Relaxed structures: Hg0.125Zn0.8125Mg0.0625Te/In0.125Al0.125Ga0.75Sb on GaSb(110)

Each layer is strained to the substrate's lattice, and an alloy is one quasirandom cell.

A superlattice of the two layers (Al4Ga24Hg4In4Mg2Sb32Te32Zn26), relaxed in r2SCAN:
128
Lattice="8.6394 0 0 0 12.218 0 0 0 35.1186" pbc="T T T"
Hg 0.038 0.071 0.96
Te 2.157 4.534 1.102
Zn 0.027 6.134 1.058
Zn 4.293 6.131 1.05
Te 2.235 10.521 1.135
Te 6.403 10.578 1.123
Zn 4.282 12.167 1.116
Te 6.48 4.625 1.22
Te 4.3 1.45 3.3
Zn 2.161 2.994 3.279
Zn 6.446 2.987 3.3
Te 4.305 7.542 3.303
Te 0.011 7.554 3.304
Zn 2.163 9.046 3.314
Zn 6.473 9.04 3.281
Te 8.632 1.527 3.376
Te 6.467 4.603 5.369
Te 6.478 10.665 5.364
Zn 0.03 12.129 5.444
Te 2.172 4.491 5.455
Zn 0.034 6.031 5.463
Zn 4.285 6.042 5.462
Te 2.158 10.567 5.468
Zn 4.286 12.134 5.451
Te 0.092 1.426 7.582
Zn 2.174 3.002 7.641
Zn 2.167 9.036 7.642
Mg 6.47 9.075 7.617
Te 4.207 1.338 7.668
Hg 6.44 3.013 7.661
Te 0.058 7.47 7.676
Te 4.26 7.451 7.679
Te 2.153 4.463 9.864
Zn 0.03 6.032 9.898
Zn 4.281 6.029 9.917
Te 2.254 10.466 9.866
Te 6.373 10.555 9.923
Hg 0.03 12.149 9.943
Zn 4.283 12.123 9.877
Te 6.475 4.575 9.977
Te 4.29 1.445 12.017
Zn 2.165 3 12.061
Zn 6.43 2.989 12.077
Te 4.302 7.53 12.101
Te 0.009 7.563 12.058
Zn 2.167 9.055 12.077
Zn 6.466 9.05 12.068
Te 8.629 1.543 12.219
Te 2.159 4.479 14.243
Te 6.47 4.581 14.154
Zn 0.028 6.007 14.197
Te 2.158 10.561 14.238
Te 6.474 10.652 14.162
Zn 4.285 12.12 14.159
Zn 4.286 6.016 14.261
Zn 0.028 12.11 14.27
Te 4.243 1.464 16.284
Te 0.074 7.467 16.416
Mg 6.496 9.093 16.433
Te 0.081 1.404 16.454
Zn 2.16 3.06 16.495
Te 4.246 7.507 16.46
Zn 2.145 9.12 16.486
Hg 6.483 3.163 16.591
Sb 2.075 10.615 18.619
Al 0.029 0.036 18.729
In 4.316 0.004 18.712
Sb 2.166 4.557 18.654
Sb 6.591 10.668 18.68
Sb 6.483 4.715 18.787
Ga 0.059 6.13 18.766
Ga 4.268 6.136 18.784
Sb 0.019 1.622 20.875
Sb 4.316 1.69 20.932
Ga 2.149 3.184 20.913
Ga 6.503 3.163 20.911
Sb 0.023 7.732 20.876
Sb 4.31 7.759 20.87
Ga 2.153 9.262 20.86
Ga 6.5 9.261 20.888
Ga 0.019 0.067 23.023
Ga 4.307 0.07 23.021
Sb 6.492 4.767 22.987
Ga 0.024 6.23 23.041
Ga 4.306 6.234 23.037
Sb 2.163 10.744 23.042
Sb 2.156 4.696 23.073
Sb 6.483 10.773 23.069
Sb 0.092 1.535 25.218
Sb 4.234 1.597 25.162
Ga 2.147 3.171 25.238
In 6.498 3.172 25.25
Sb 0.005 7.688 25.245
Sb 4.317 7.708 25.244
Ga 2.15 9.222 25.231
Al 6.492 9.238 25.254
Al 0.024 0.074 27.43
Ga 4.304 6.222 27.45
In 4.309 0.083 27.49
Sb 2.166 4.655 27.452
Sb 6.481 4.737 27.545
Ga 0.025 6.215 27.467
Sb 2.084 10.661 27.455
Sb 6.567 10.694 27.471
Sb 0.008 1.62 29.602
Sb 4.31 7.753 29.61
Ga 2.146 3.178 29.665
Ga 6.505 3.182 29.676
Sb 0.02 7.701 29.667
Ga 2.145 9.235 29.662
Ga 6.504 9.232 29.673
Sb 4.324 1.696 29.763
Ga 0.017 0.068 31.745
Sb 2.172 4.706 31.826
Sb 6.482 4.786 31.756
Ga 4.306 6.257 31.776
Sb 2.169 10.756 31.822
Sb 6.478 10.782 31.832
Ga 4.309 0.092 31.862
Ga 0.025 6.244 31.865
Sb 0.079 1.604 33.869
Ga 2.209 3.102 33.928
Ga 2.183 9.144 33.941
In 6.415 3.114 33.957
Sb 4.329 7.63 34.024
Al 6.467 9.193 33.982
Sb 4.224 1.449 34.113
Sb 0.001 7.678 34.073
